Relaxed surfaces of B2Ti (I41/amd)

Miller indices refer to the conventional cell with roughly a = 3.1 Å, c = 10.6 Å. A slab's termination, or an adsorbate's site, needn't be the most stable one. Unless it was free, the lattice is the bulk crystal's, which may come from another functional.

A (112) slab (24 B and 12 Ti atoms), relaxed in r2SCAN:
36
Lattice="4.3921 0 0 0 5.6992 0 0 0 25.5048" pbc="T T F"
B 2.7 0.154 7.436
B 3.889 3.003 7.436
Ti 0.548 1.011 7.716
Ti 1.648 3.861 7.716
B 2.751 1.802 7.893
B 3.837 4.652 7.893
B 1.65 2.202 9.347
B 0.546 5.052 9.347
Ti 2.748 0.158 9.737
Ti 3.84 3.007 9.737
B 0.547 0.965 10.03
B 1.649 3.814 10.03
B 3.846 1.351 11.405
B 2.742 4.201 11.405
Ti 1.65 2.163 11.743
Ti 0.546 5.013 11.743
B 2.745 0.118 12.07
B 3.843 2.967 12.07
B 1.647 0.504 13.435
B 0.549 3.354 13.435
Ti 3.846 1.308 13.762
Ti 2.742 4.158 13.762
B 1.65 2.121 14.1
B 0.546 4.97 14.1
B 2.743 2.507 15.475
B 3.845 5.356 15.475
Ti 1.644 0.465 15.768
Ti 0.552 3.314 15.768
B 3.846 1.269 16.157
B 2.742 4.119 16.157
B 0.555 1.67 17.612
B 1.641 4.519 17.612
Ti 2.744 2.46 17.789
Ti 3.844 5.31 17.789
B 1.692 0.468 18.069
B 0.504 3.318 18.069

A (110) slab (20 B and 10 Ti atoms), relaxed in r2SCAN:
30
Lattice="4.3921 0 0 -2.196 5.2591 0 0 0 24.5821" pbc="T T F"
Ti 2.745 1.315 7.415
B 0.532 0.494 7.459
B 0.566 2.135 7.459
B -0.543 3.07 8.362
Ti 1.647 3.944 8.419
B -0.555 4.819 8.362
B 2.741 0.439 9.535
B 2.749 2.19 9.535
Ti 0.549 1.315 9.605
B 1.648 3.073 10.626
Ti -0.549 3.944 10.619
B 1.646 4.815 10.626
B 0.548 0.439 11.745
B 0.55 2.191 11.745
Ti 2.745 1.315 11.764
B -0.55 3.069 12.837
Ti 1.647 3.944 12.818
B -0.548 4.82 12.837
B 2.746 0.444 13.956
Ti 0.549 1.315 13.963
B 2.744 2.186 13.956
B 1.643 3.069 15.048
Ti -0.549 3.944 14.977
B 1.651 4.82 15.048
B 0.555 0.441 16.221
Ti 2.745 1.315 16.163
B 0.543 2.189 16.221
B -0.566 3.124 17.123
B -0.532 4.765 17.123
Ti 1.647 3.944 17.167

A (101) slab (20 B and 10 Ti atoms), relaxed in r2SCAN:
30
Lattice="3.1057 0 0 -1.5528 5.4835 0 0 0 28.848" pbc="T T F"
Ti 0.776 1.379 7.477
B -0.776 2.932 7.908
B -0.776 4.618 8.252
B 0.776 5.459 8.464
B 2.329 1.657 9.104
Ti 0.776 3.36 9.572
Ti 0.776 0.385 10.327
B 2.329 2.065 10.835
B -0.776 3.744 11.311
B 0.776 4.594 11.557
B 2.329 0.78 12.07
Ti 0.776 2.466 12.565
Ti -0.776 4.987 13.303
B 2.329 1.186 13.803
B -0.776 2.861 14.3
B 0.776 3.709 14.548
B 0.776 5.384 15.045
Ti 0.776 1.583 15.545
Ti -0.776 4.104 16.283
B 2.329 0.306 16.778
B 2.329 1.976 17.291
B 0.776 2.826 17.537
B 0.776 4.504 18.013
Ti 0.776 0.702 18.521
Ti -0.776 3.21 19.276
B 0.776 4.913 19.744
B 2.329 1.11 20.384
B 0.776 1.951 20.596
B 0.776 3.638 20.94
Ti -0.776 5.191 21.371

A (103) slab (20 B and 10 Ti atoms), relaxed in r2SCAN with the first 12 atoms held:
30
Lattice="3.1057 0 0 -1.5528 7.0256 0 0 0 25.7426" pbc="T T F"
B 2.329 1.546 10.832
Ti -0.776 3.891 10.835
B 0.776 2.208 11.418
Ti -0.776 6.889 11.416
B 0.776 5.206 12
B 0.776 3.515 12.576
Ti 2.329 1.832 13.159
B 0.776 6.513 13.157
B 0.776 0.149 13.743
Ti -0.776 4.83 13.741
B 0.776 3.147 14.324
B 0.776 1.456 14.9
B 2.329 2.17 7.594
B 2.329 0.63 7.999
B -0.776 3.617 8.387
Ti -0.776 6.006 8.504
B 0.776 4.305 8.922
Ti 0.776 1.938 9.153
B 2.329 0.23 9.682
B 0.776 5.562 10.212
B 0.776 4.442 15.504
Ti 0.776 6.791 15.492
Ti 2.329 2.754 16.05
B -0.776 5.111 16.096
B 0.776 1.082 16.655
B -0.776 6.445 17.225
Ti 0.776 4.695 17.797
B 0.776 2.402 17.991
Ti 2.329 0.747 18.272
B 2.329 3.074 18.329
